Relaxed surfaces of CoAl3Si2O10 (Pca21)

Miller indices refer to the conventional cell with roughly a = 15.0 Å, b = 5.8 Å, c = 7.7 Å. A slab's termination, or an adsorbate's site, needn't be the most stable one. Unless it was free, the lattice is the bulk crystal's, which may come from another functional.

A (001) slab (12 Al, 4 Co, 40 O and 8 Si atoms), relaxed in r2SCAN with the first 24 atoms held:
64
Lattice="5.8094 0 0 0 14.924 0 0 0 22.082" pbc="T T F"
O 2.936 6.68 8.423
O 2.873 14.142 8.423
O 5.781 6.601 8.631
O 0.028 14.063 8.631
Si 5.798 0.705 9.122
Al 2.902 0.829 9.101
Si 0.012 8.167 9.122
Al 2.908 8.291 9.101
O 1.524 4.638 9.563
O 4.251 4.638 9.58
O 1.558 12.1 9.58
O 4.285 12.1 9.563
O 1.356 0.91 10.022
O 4.439 0.908 10.012
O 1.37 8.37 10.012
O 4.453 8.372 10.022
Si 2.887 4.436 10.466
Al 5.796 4.56 10.488
Si 2.922 11.898 10.466
Al 0.013 12.022 10.488
O 2.905 2.87 10.959
O 2.905 10.332 10.959
O 5.765 2.948 11.166
O 0.045 10.41 11.166
O 1.516 2.806 5.837
O 4.257 2.83 5.845
O 1.553 10.292 5.845
O 4.294 10.268 5.837
Al 5.797 2.916 6.63
Si 2.88 2.997 6.642
Al 0.012 10.378 6.63
Si 2.93 10.459 6.642
O 2.905 4.631 7.168
O 2.904 12.092 7.168
O 5.763 4.617 7.297
O 0.046 12.079 7.297
O 5.799 1.703 7.911
O 0.011 9.165 7.911
O 2.889 2.122 8.001
Co 1.459 5.544 7.959
Al 4.318 5.505 7.994
O 2.921 9.583 8
Al 1.491 12.967 7.995
Co 4.351 13.006 7.959
Co 1.429 1.81 11.63
Al 4.38 1.774 11.598
O 5.788 5.852 11.588
Al 1.43 9.236 11.598
Co 4.38 9.272 11.63
O 0.021 13.315 11.587
O 2.87 5.435 11.676
O 2.938 12.897 11.676
O 2.938 0.885 12.293
O 2.871 8.347 12.293
O 5.794 0.898 12.422
O 0.015 8.36 12.422
Si 5.788 6.727 12.947
Si 0.022 14.189 12.947
Al 2.892 6.646 12.958
Al 2.917 14.108 12.959
O 4.422 6.536 13.75
O 1.353 6.558 13.747
O 1.387 13.997 13.75
O 4.456 14.019 13.747

A (001) slab (12 Al, 4 Co, 40 O and 8 Si atoms), relaxed in r2SCAN with the first 20 atoms held:
64
Lattice="5.8094 0 0 0 14.924 0 0 0 22.082" pbc="T T F"
O 1.516 2.806 5.835
O 4.257 2.83 5.843
O 1.553 10.292 5.843
O 4.294 10.268 5.834
Al 5.797 2.916 6.628
Si 2.88 2.997 6.64
Al 0.012 10.378 6.628
Si 2.93 10.459 6.64
O 2.905 4.631 7.166
O 2.904 12.092 7.166
O 5.763 4.617 7.295
O 0.046 12.079 7.295
O 5.799 1.703 7.909
O 0.011 9.165 7.909
O 2.889 2.122 7.998
Co 1.459 5.544 7.957
Al 4.318 5.505 7.992
O 2.921 9.583 7.998
Al 1.491 12.967 7.993
Co 4.351 13.006 7.957
O 2.965 6.697 8.323
O 2.844 14.159 8.323
O 5.753 6.626 8.547
O 0.056 14.088 8.547
Si 5.802 0.704 9.102
Al 2.891 0.823 9.053
Si 0.007 8.166 9.102
Al 2.918 8.285 9.053
O 1.515 4.636 9.602
O 4.255 4.635 9.635
O 1.554 12.097 9.635
O 4.295 12.098 9.602
O 4.425 0.849 10.001
O 1.362 0.895 10.045
O 1.384 8.311 10.001
O 4.447 8.357 10.045
Si 2.889 4.472 10.549
Si 2.92 11.934 10.549
Al 5.789 4.578 10.594
Al 0.021 12.04 10.594
O 2.919 2.92 11.098
O 2.891 10.382 11.098
O 5.735 2.956 11.274
O 0.075 10.418 11.274
Al 4.367 1.754 11.612
Al 1.442 9.216 11.611
Co 1.422 1.809 11.669
O 2.865 5.503 11.724
O 5.788 5.863 11.676
Co 4.387 9.271 11.669
O 2.944 12.965 11.724
O 0.021 13.325 11.676
O 2.932 0.884 12.326
O 2.877 8.346 12.325
O 5.785 0.891 12.451
O 0.024 8.353 12.451
Al 2.896 6.678 13.035
Si 5.791 6.748 13.028
Al 2.913 14.14 13.035
Si 0.018 14.209 13.028
O 1.358 6.586 13.826
O 4.424 6.566 13.83
O 1.385 14.027 13.83
O 4.451 14.048 13.826

A (001) slab with H added as an adsorbate (12 Al, 4 Co, 1 H, 40 O and 8 Si atoms, net moment 1 μB), relaxed in r2SCAN with the first 20 atoms held:
65
Lattice="5.8094 0 0 0 14.924 0 0 0 22.082" pbc="T T F"
O 4.422 6.536 5.835
O 1.353 6.558 5.837
O 1.387 13.997 5.834
O 4.456 14.019 5.837
Al 2.892 6.646 6.626
Si 5.788 6.727 6.637
Al 2.917 14.108 6.626
Si 0.022 14.189 6.637
O 5.794 0.898 7.162
O 0.015 8.36 7.162
O 2.938 0.885 7.291
O 2.871 8.347 7.291
O 2.87 5.435 7.908
O 2.938 12.897 7.908
Co 1.429 1.81 7.954
Al 4.38 1.774 7.986
O 5.788 5.852 7.997
Al 1.43 9.236 7.986
Co 4.38 9.272 7.954
O 0.021 13.315 7.997
O 5.744 2.969 8.294
O 0.066 10.418 8.301
O 2.946 2.896 8.526
O 2.852 10.344 8.529
Al 5.803 4.548 9.048
Si 2.888 4.429 9.098
Si 2.94 11.892 9.1
Al 5.806 12.013 9.053
O 1.38 0.938 9.68
O 4.445 0.912 9.678
O 1.361 8.362 9.691
O 4.433 8.401 9.712
O 1.518 4.582 10.011
O 4.262 4.618 10.017
O 4.3 11.972 9.999
O 1.552 12.07 10.018
Si 0.009 0.764 10.604
Si 5.804 8.18 10.604
Al 2.896 8.292 10.639
Al 2.911 0.865 10.656
O 5.751 6.648 11.164
O 0.075 14.159 11.182
O 2.964 6.707 11.378
O 2.836 14.194 11.378
Al 1.48 13 11.617
O 2.902 2.158 11.739
Co 1.457 5.54 11.742
Al 4.321 5.465 11.652
O 5.79 1.817 11.766
O 0.026 9.183 11.829
O 2.846 9.566 11.776
Co 4.357 13.093 11.814
O 5.753 4.621 12.405
O 0.117 12.076 12.411
O 2.926 4.628 12.534
O 2.815 12.094 12.575
Si 2.982 10.546 13.007
Al 5.762 10.452 12.981
Al 5.797 2.948 13.096
Si 2.889 3.019 13.098
O 1.518 2.845 13.905
O 4.263 2.845 13.91
O 4.286 10.297 13.897
O 1.548 10.264 13.951
H 1.645 9.688 14.716

A (001) slab with H added as an adsorbate (12 Al, 4 Co, 1 H, 40 O and 8 Si atoms, net moment 1 μB), relaxed in r2SCAN with the first 20 atoms held:
65
Lattice="5.8094 0 0 0 14.924 0 0 0 22.082" pbc="T T F"
O 1.516 2.806 5.835
O 4.257 2.83 5.843
O 1.553 10.292 5.843
O 4.294 10.268 5.834
Al 5.797 2.916 6.628
Si 2.88 2.997 6.64
Al 0.012 10.378 6.628
Si 2.93 10.459 6.64
O 2.905 4.631 7.166
O 2.904 12.092 7.166
O 5.763 4.617 7.295
O 0.046 12.079 7.295
O 5.799 1.703 7.909
O 0.011 9.165 7.909
O 2.889 2.122 7.998
Co 1.459 5.544 7.957
Al 4.318 5.505 7.992
O 2.921 9.583 7.998
Al 1.491 12.967 7.993
Co 4.351 13.006 7.957
O 2.936 6.689 8.306
O 2.86 14.164 8.294
O 5.771 6.613 8.536
O 0.048 14.092 8.526
Al 2.897 0.818 9.049
Si 0.008 0.7 9.1
Si 5.782 8.165 9.104
Al 2.917 8.286 9.059
O 1.524 4.624 9.714
O 4.259 4.674 9.699
O 1.545 12.137 9.671
O 4.288 12.094 9.695
O 1.373 0.874 10.02
O 4.437 0.861 10.015
O 1.364 8.316 10.019
O 4.426 8.271 10.008
Si 2.897 4.449 10.61
Al 5.798 4.559 10.64
Si 2.905 11.951 10.607
Al 0.015 12.051 10.659
O 2.954 2.915 11.172
O 2.838 10.418 11.177
O 5.732 2.968 11.371
O 0.089 10.457 11.38
Al 1.436 9.258 11.621
Al 4.382 1.726 11.65
Co 1.437 1.813 11.744
O 0.014 13.348 11.738
O 2.885 5.458 11.831
O 0.038 5.829 11.783
Co 4.369 9.362 11.822
O 2.922 13 11.772
O 2.946 0.888 12.403
O 2.797 8.344 12.421
O 5.783 0.894 12.53
O 0.101 8.355 12.579
Al 2.958 6.721 12.991
Si 5.734 6.811 13.016
Al 2.912 14.137 13.097
Si 0.014 14.211 13.096
O 4.431 6.567 13.909
O 1.383 14.038 13.908
O 4.448 14.037 13.904
O 1.359 6.525 13.957
H 1.269 5.918 14.701

A (001) slab with H added as an adsorbate (12 Al, 4 Co, 1 H, 40 O and 8 Si atoms, net moment 1 μB), relaxed in r2SCAN with the first 20 atoms held:
65
Lattice="5.8094 0 0 0 14.924 0 0 0 22.082" pbc="T T F"
O 4.422 6.536 5.835
O 1.353 6.558 5.837
O 1.387 13.997 5.834
O 4.456 14.019 5.837
Al 2.892 6.646 6.626
Si 5.788 6.727 6.637
Al 2.917 14.108 6.626
Si 0.022 14.189 6.637
O 5.794 0.898 7.162
O 0.015 8.36 7.162
O 2.938 0.885 7.291
O 2.871 8.347 7.291
O 2.87 5.435 7.908
O 2.938 12.897 7.908
Co 1.429 1.81 7.954
Al 4.38 1.774 7.986
O 5.788 5.852 7.997
Al 1.43 9.236 7.986
Co 4.38 9.272 7.954
O 0.021 13.315 7.997
O 5.742 2.959 8.296
O 0.064 10.433 8.297
O 2.954 2.886 8.528
O 2.864 10.358 8.545
Al 0.006 4.549 9.046
Al 0.006 12.013 9.048
Si 2.865 4.428 9.104
Si 2.916 11.9 9.104
O 1.383 0.915 9.68
O 4.445 0.902 9.674
O 1.356 8.368 9.673
O 4.438 8.4 9.672
O 1.503 4.528 10.002
O 4.265 4.604 10.028
O 1.543 12.095 10.019
O 4.29 12.062 10.021
Si 0.008 0.749 10.58
Al 2.913 0.882 10.65
Si 5.799 8.195 10.604
Al 2.899 8.375 10.632
O 5.732 6.653 11.174
O 0.047 14.146 11.186
O 2.987 6.791 11.356
O 2.855 14.187 11.353
Al 4.27 5.57 11.577
Al 1.482 12.966 11.648
O 0.004 1.812 11.74
O 2.921 2.168 11.742
O 2.902 9.688 11.689
Co 4.344 13.026 11.72
Co 1.517 5.642 11.82
O 0.015 9.229 11.783
O 0.038 12.09 12.366
O 2.886 12.13 12.524
O 3.016 4.671 12.569
O 5.71 4.662 12.602
Al 0.003 2.812 13.136
Si 2.931 3.069 13.081
Al 0.003 10.414 13.073
Si 2.916 10.513 13.072
H 5.66 5.06 13.486
O 4.28 2.785 13.922
O 1.546 2.887 13.884
O 1.541 10.333 13.873
O 4.283 10.315 13.873

A (001) slab with H added as an adsorbate (12 Al, 4 Co, 1 H, 40 O and 8 Si atoms, net moment 1.5 μB), relaxed in r2SCAN with the first 20 atoms held:
65
Lattice="5.8094 0 0 0 14.924 0 0 0 22.082" pbc="T T F"
O 4.422 6.536 5.835
O 1.353 6.558 5.837
O 1.387 13.997 5.834
O 4.456 14.019 5.837
Al 2.892 6.646 6.626
Si 5.788 6.727 6.637
Al 2.917 14.108 6.626
Si 0.022 14.189 6.637
O 5.794 0.898 7.162
O 0.015 8.36 7.162
O 2.938 0.885 7.291
O 2.871 8.347 7.291
O 2.87 5.435 7.908
O 2.938 12.897 7.908
Co 1.429 1.81 7.954
Al 4.38 1.774 7.986
O 5.788 5.852 7.997
Al 1.43 9.236 7.986
Co 4.38 9.272 7.954
O 0.021 13.315 7.997
O 5.741 2.956 8.304
O 0.064 10.43 8.297
O 2.957 2.882 8.533
O 2.862 10.357 8.527
Al 0.005 4.55 9.05
Al 0.003 12.01 9.05
Si 2.87 4.429 9.1
Si 2.921 11.892 9.099
O 1.37 0.917 9.698
O 4.44 0.915 9.707
O 1.365 8.37 9.676
O 4.431 8.397 9.679
O 1.511 4.517 9.996
O 4.259 4.605 10.024
O 4.29 12.036 10.013
O 1.545 12.078 10.018
Si 0.006 0.719 10.603
Al 2.896 0.823 10.639
Si 5.802 8.228 10.602
Al 2.9 8.326 10.65
O 5.74 6.694 11.176
O 0.051 14.115 11.177
O 2.975 6.728 11.372
O 2.841 14.163 11.375
Al 4.338 5.541 11.617
O 2.907 9.609 11.741
Al 1.484 12.925 11.655
Co 4.349 13.006 11.75
O 0.009 1.741 11.815
O 2.837 2.093 11.788
Co 1.459 5.632 11.8
O 0.017 9.275 11.767
O 5.731 4.631 12.417
O 0.052 12.08 12.407
O 2.879 12.083 12.534
O 2.973 4.63 12.565
Al 5.741 2.988 12.979
Si 3.003 3.07 13.013
Al 0.008 10.409 13.096
Si 2.915 10.478 13.096
O 1.541 2.845 13.92
O 4.286 2.789 13.927
O 1.543 10.293 13.908
O 4.287 10.298 13.904
H 1.582 3.079 14.854

A (001) slab with H added as an adsorbate (12 Al, 4 Co, 1 H, 40 O and 8 Si atoms, net moment 1.4 μB), relaxed in r2SCAN with the first 20 atoms held:
65
Lattice="5.8094 0 0 0 14.924 0 0 0 22.082" pbc="T T F"
O 1.516 2.806 5.835
O 4.257 2.83 5.843
O 1.553 10.292 5.843
O 4.294 10.268 5.834
Al 5.797 2.916 6.628
Si 2.88 2.997 6.64
Al 0.012 10.378 6.628
Si 2.93 10.459 6.64
O 2.905 4.631 7.166
O 2.904 12.092 7.166
O 5.763 4.617 7.295
O 0.046 12.079 7.295
O 5.799 1.703 7.909
O 0.011 9.165 7.909
O 2.889 2.122 7.998
Co 1.459 5.544 7.957
Al 4.318 5.505 7.992
O 2.921 9.583 7.998
Al 1.491 12.967 7.993
Co 4.351 13.006 7.957
O 2.949 6.702 8.296
O 2.872 14.151 8.307
O 5.762 6.628 8.529
O 0.039 14.075 8.539
Si 0.028 0.702 9.104
Al 2.892 0.822 9.056
Si 5.802 8.163 9.101
Al 2.913 8.281 9.052
O 1.52 4.631 9.695
O 4.262 4.672 9.67
O 1.557 12.124 9.691
O 4.295 12.104 9.741
O 1.383 0.815 10.003
O 4.444 0.849 10.026
O 1.372 8.321 10.017
O 4.438 8.335 10.021
Si 2.903 4.49 10.607
Si 2.913 11.907 10.612
Al 5.793 4.587 10.654
Al 0.028 12.017 10.651
O 2.965 2.958 11.181
O 2.859 10.373 11.171
O 5.717 2.99 11.373
O 0.08 10.426 11.376
Al 4.364 1.8 11.622
O 5.793 5.873 11.745
Al 1.43 9.185 11.655
Co 4.374 9.272 11.748
Co 1.432 1.899 11.811
O 2.89 5.541 11.769
O 2.886 12.913 11.838
O 0.083 13.282 11.806
O 2.975 0.89 12.42
O 2.864 8.342 12.407
O 0.029 8.347 12.531
O 5.729 0.896 12.576
Al 2.968 14.174 12.988
Si 5.71 14.261 13.027
Al 2.899 6.671 13.1
Si 5.797 6.743 13.098
O 1.362 6.56 13.907
O 4.428 6.566 13.912
O 1.362 14.043 13.938
O 4.424 13.976 13.936
H 1.328 14.337 14.856

A (001) slab with H added as an adsorbate (12 Al, 4 Co, 1 H, 40 O and 8 Si atoms, net moment 5 μB), relaxed in r2SCAN with the first 20 atoms held:
65
Lattice="5.8094 0 0 0 14.924 0 0 0 22.082" pbc="T T F"
O 4.422 6.536 5.835
O 1.353 6.558 5.837
O 1.387 13.997 5.834
O 4.456 14.019 5.837
Al 2.892 6.646 6.626
Si 5.788 6.727 6.637
Al 2.917 14.108 6.626
Si 0.022 14.189 6.637
O 5.794 0.898 7.162
O 0.015 8.36 7.162
O 2.938 0.885 7.291
O 2.871 8.347 7.291
O 2.87 5.435 7.908
O 2.938 12.897 7.908
Co 1.429 1.81 7.954
Al 4.38 1.774 7.986
O 5.788 5.852 7.997
Al 1.43 9.236 7.986
Co 4.38 9.272 7.954
O 0.021 13.315 7.997
O 5.74 2.968 8.291
O 0.049 10.417 8.292
O 2.952 2.895 8.524
O 2.839 10.346 8.522
Al 5.802 4.545 9.047
Si 2.881 4.428 9.1
Si 2.93 11.891 9.098
Al 5.795 12.016 9.054
O 1.379 0.946 9.681
O 4.445 0.914 9.68
O 1.344 8.38 9.728
O 4.417 8.393 9.795
O 1.511 4.567 9.999
O 4.258 4.627 10.026
O 4.289 11.963 10.002
O 1.541 12.064 10.014
Si 0.009 0.768 10.604
Al 2.909 0.868 10.656
Si 5.79 8.191 10.663
Al 2.879 8.286 10.684
O 5.745 6.655 11.232
O 0.074 14.158 11.172
O 2.94 6.689 11.418
O 2.829 14.195 11.371
Al 1.478 13 11.616
O 2.916 2.157 11.746
Al 4.323 5.458 11.671
O 5.799 1.811 11.775
Co 1.458 5.532 11.794
Co 4.357 13.091 11.797
O 0.04 9.199 11.885
O 2.848 9.532 11.853
O 5.759 4.607 12.434
O 0.117 12.087 12.417
O 2.954 4.616 12.579
O 2.814 12.087 12.561
Al 5.76 10.478 13.023
Si 2.979 10.556 13.047
Al 0.003 2.925 13.114
Si 2.908 3.002 13.114
O 1.534 2.821 13.917
O 4.279 2.808 13.928
O 4.285 10.34 13.943
O 1.543 10.311 14.001
H 1.636 9.772 14.792

A (001) slab with H added as an adsorbate (12 Al, 4 Co, 1 H, 40 O and 8 Si atoms, net moment 1 μB), relaxed in r2SCAN with the first 20 atoms held:
65
Lattice="5.8094 0 0 0 14.924 0 0 0 22.082" pbc="T T F"
O 1.516 2.806 5.835
O 4.257 2.83 5.843
O 1.553 10.292 5.843
O 4.294 10.268 5.834
Al 5.797 2.916 6.628
Si 2.88 2.997 6.64
Al 0.012 10.378 6.628
Si 2.93 10.459 6.64
O 2.905 4.631 7.166
O 2.904 12.092 7.166
O 5.763 4.617 7.295
O 0.046 12.079 7.295
O 5.799 1.703 7.909
O 0.011 9.165 7.909
O 2.889 2.122 7.998
Co 1.459 5.544 7.957
Al 4.318 5.505 7.992
O 2.921 9.583 7.998
Al 1.491 12.967 7.993
Co 4.351 13.006 7.957
O 2.926 6.686 8.303
O 2.865 14.163 8.291
O 5.763 6.616 8.524
O 0.04 14.089 8.522
Si 0.013 0.699 9.102
Al 2.897 0.817 9.052
Si 5.781 8.165 9.102
Al 2.91 8.29 9.061
O 4.261 4.68 9.729
O 1.54 12.136 9.669
O 4.282 12.087 9.693
O 1.524 4.597 9.791
O 1.378 0.863 10.003
O 4.44 0.866 10.024
O 1.36 8.297 10.021
O 4.424 8.275 10.003
Si 2.899 11.932 10.604
Si 2.902 4.447 10.663
Al 5.798 4.537 10.689
Al 0.009 12.037 10.657
O 2.983 2.92 11.243
O 2.828 10.392 11.153
O 5.732 2.95 11.433
O 0.079 10.434 11.357
Al 1.423 9.248 11.624
Al 4.375 1.706 11.683
O 0 13.324 11.749
Co 1.432 1.799 11.803
O 0.032 5.802 11.84
Co 4.35 9.335 11.823
O 2.908 12.962 11.787
O 2.899 5.472 11.873
O 2.94 0.854 12.432
O 2.78 8.352 12.453
O 5.748 0.863 12.582
O 0.086 8.345 12.585
Al 2.952 6.731 13.034
Si 5.726 6.807 13.053
Al 2.894 14.095 13.114
Si 5.802 14.174 13.115
O 1.365 13.995 13.923
O 4.428 13.979 13.924
O 1.353 6.541 13.996
O 4.425 6.59 13.956
H 1.258 6.01 14.793

A (001) slab with H added as an adsorbate (12 Al, 4 Co, 1 H, 40 O and 8 Si atoms, net moment 1 μB), relaxed in r2SCAN with the first 20 atoms held:
65
Lattice="5.8094 0 0 0 14.924 0 0 0 22.082" pbc="T T F"
O 1.516 2.806 5.835
O 4.257 2.83 5.843
O 1.553 10.292 5.843
O 4.294 10.268 5.834
Al 5.797 2.916 6.628
Si 2.88 2.997 6.64
Al 0.012 10.378 6.628
Si 2.93 10.459 6.64
O 2.905 4.631 7.166
O 2.904 12.092 7.166
O 5.763 4.617 7.295
O 0.046 12.079 7.295
O 5.799 1.703 7.909
O 0.011 9.165 7.909
O 2.889 2.122 7.998
Co 1.459 5.544 7.957
Al 4.318 5.505 7.992
O 2.921 9.583 7.998
Al 1.491 12.967 7.993
Co 4.351 13.006 7.957
O 2.951 6.705 8.297
O 2.871 14.153 8.303
O 5.762 6.629 8.545
O 0.039 14.079 8.537
Si 0.033 0.701 9.108
Al 2.889 0.821 9.052
Si 5.808 8.17 9.106
Al 2.913 8.284 9.051
O 1.534 4.626 9.689
O 4.259 4.673 9.664
O 1.547 12.116 9.672
O 4.295 12.084 9.694
O 1.39 0.828 10.01
O 4.438 0.852 10.031
O 1.377 8.338 10.019
O 4.439 8.358 10.028
Si 2.91 4.458 10.609
Al 5.799 4.636 10.636
Si 2.914 11.939 10.585
Al 0.017 12.071 10.654
O 2.979 2.916 11.177
O 2.869 10.41 11.188
O 5.713 3.052 11.356
O 0.073 10.45 11.354
Al 4.439 1.826 11.587
Al 1.438 9.225 11.649
O 5.801 5.951 11.691
Co 4.384 9.297 11.726
O 2.908 13.003 11.745
Co 1.387 1.912 11.834
O 2.893 5.493 11.787
O 0.004 13.355 11.75
O 2.879 8.354 12.368
O 0.03 8.394 12.524
O 3.003 0.932 12.619
O 5.7 0.933 12.579
Al 2.907 6.679 13.074
Si 5.801 6.778 13.072
Al 2.91 13.997 13.143
Si 5.794 14.254 13.09
H 3.073 1.306 13.513
O 1.368 6.596 13.872
O 4.436 6.583 13.879
O 4.442 13.973 13.928
O 1.368 14.075 13.897

A (001) slab with H added as an adsorbate (12 Al, 4 Co, 1 H, 40 O and 8 Si atoms, net moment 7.1 μB), relaxed in r2SCAN with the first 20 atoms held:
65
Lattice="5.8094 0 0 0 14.924 0 0 0 22.082" pbc="T T F"
O 4.422 6.536 5.835
O 1.353 6.558 5.837
O 1.387 13.997 5.834
O 4.456 14.019 5.837
Al 2.892 6.646 6.626
Si 5.788 6.727 6.637
Al 2.917 14.108 6.626
Si 0.022 14.189 6.637
O 5.794 0.898 7.162
O 0.015 8.36 7.162
O 2.938 0.885 7.291
O 2.871 8.347 7.291
O 2.87 5.435 7.908
O 2.938 12.897 7.908
Co 1.429 1.81 7.954
Al 4.38 1.774 7.986
O 5.788 5.852 7.997
Al 1.43 9.236 7.986
Co 4.38 9.272 7.954
O 0.021 13.315 7.997
O 5.738 2.969 8.287
O 0.048 10.417 8.298
O 2.954 2.897 8.517
O 2.841 10.346 8.524
Al 5.804 4.542 9.044
Si 2.883 4.425 9.097
Si 2.917 11.892 9.098
Al 5.804 12.02 9.059
O 4.448 0.906 9.68
O 1.388 0.961 9.667
O 1.343 8.378 9.725
O 4.415 8.387 9.794
O 1.513 4.566 9.997
O 4.261 4.626 10.024
O 4.285 11.975 9.998
O 1.543 12.057 10.025
Si 0.024 0.757 10.594
Al 2.908 0.858 10.66
Si 5.791 8.192 10.663
Al 2.877 8.285 10.686
O 5.751 6.652 11.229
O 0.116 14.158 11.152
O 2.933 6.679 11.409
O 2.793 14.207 11.397
O 2.922 2.169 11.73
Al 4.327 5.455 11.667
Al 1.474 12.992 11.654
O 5.806 1.809 11.76
Co 1.46 5.538 11.79
Co 4.349 13.041 11.761
O 0.034 9.194 11.886
O 2.844 9.513 11.864
O 5.775 4.609 12.426
O 0.137 12.065 12.463
O 2.949 4.623 12.574
O 2.756 12.048 12.614
Al 0.012 2.916 13.101
Si 2.91 3.002 13.102
Si 2.956 10.524 13.077
Al 5.758 10.457 13.051
O 1.54 2.818 13.909
O 4.286 2.824 13.911
O 1.532 10.235 14.037
O 4.275 10.301 13.955
H 1.616 9.582 14.739

A (001) slab with H added as an adsorbate (12 Al, 4 Co, 1 H, 40 O and 8 Si atoms, net moment 3.1 μB), relaxed in r2SCAN with the first 20 atoms held:
65
Lattice="5.8094 0 0 0 14.924 0 0 0 22.082" pbc="T T F"
O 1.516 2.806 5.835
O 4.257 2.83 5.843
O 1.553 10.292 5.843
O 4.294 10.268 5.834
Al 5.797 2.916 6.628
Si 2.88 2.997 6.64
Al 0.012 10.378 6.628
Si 2.93 10.459 6.64
O 2.905 4.631 7.166
O 2.904 12.092 7.166
O 5.763 4.617 7.295
O 0.046 12.079 7.295
O 5.799 1.703 7.909
O 0.011 9.165 7.909
O 2.889 2.122 7.998
Co 1.459 5.544 7.957
Al 4.318 5.505 7.992
O 2.921 9.583 7.998
Al 1.491 12.967 7.993
Co 4.351 13.006 7.957
O 2.93 6.687 8.311
O 2.866 14.165 8.286
O 5.763 6.615 8.532
O 0.039 14.093 8.517
Al 2.897 0.815 9.048
Si 0.012 0.698 9.101
Si 5.793 8.164 9.102
Al 2.904 8.292 9.063
O 4.264 4.669 9.726
O 4.283 12.089 9.701
O 1.535 12.159 9.664
O 1.529 4.598 9.787
O 1.377 0.866 10.005
O 4.439 0.866 10.025
O 1.36 8.308 10.029
O 4.428 8.277 10.005
Si 2.889 11.945 10.603
Si 2.905 4.448 10.66
Al 5.804 4.542 10.682
Al 0.016 12.046 10.667
O 2.975 2.913 11.234
O 2.795 10.421 11.159
O 5.744 2.944 11.418
O 0.123 10.47 11.404
Al 4.374 1.71 11.674
Al 1.438 9.251 11.659
O 5.805 13.355 11.739
Co 1.432 1.808 11.795
O 0.039 5.784 11.848
Co 4.374 9.308 11.768
O 2.907 12.995 11.772
O 2.915 5.458 11.878
O 2.925 0.872 12.433
O 2.775 8.325 12.466
O 5.758 0.884 12.581
O 0.155 8.31 12.618
Al 2.968 6.715 13.049
Si 5.76 6.783 13.073
Al 2.887 14.104 13.111
Si 5.803 14.189 13.111
O 1.361 14.006 13.924
O 4.425 14.01 13.917
O 1.379 6.477 14.021
O 4.447 6.563 13.96
H 1.298 5.821 14.72
